Relaxed crystal structures

CuAlSiO4 (I-4), relaxed in r2SCAN:
{"group": "I-4", "cell": {"a": 4.644, "c": 7.752}, "sites": [["Si", "2a", 0, 0, 0], ["Al", "2c", 0, 0.5, 0.25], ["Cu", "2d", 0, 0.5, 0.75], ["O", "8g", 0.1636, 0.232, 0.1234]]}
